Relaxed surfaces of AsZrSe (P4/nmm)

Miller indices refer to the conventional cell with roughly a = 3.8 Å, c = 8.1 Å. A slab's termination, or an adsorbate's site, needn't be the most stable one. Unless it was free, the lattice is the bulk crystal's, which may come from another functional.

A (001) slab (4 As, 4 Se and 4 Zr atoms), relaxed in r2SCAN+rVV10:
12
Lattice="3.8367 0 0 0 3.8367 0 0 0 29.022" pbc="T T F"
Se 2.878 2.878 7.392
Zr 0.959 0.959 8.469
As 2.878 0.959 10.495
As 0.959 2.878 10.495
Zr 2.878 2.878 12.552
Se 0.959 0.959 13.51
Se 2.878 2.878 15.512
Zr 0.959 0.959 16.47
As 2.878 0.959 18.527
As 0.959 2.878 18.527
Zr 2.878 2.878 20.553
Se 0.959 0.959 21.63
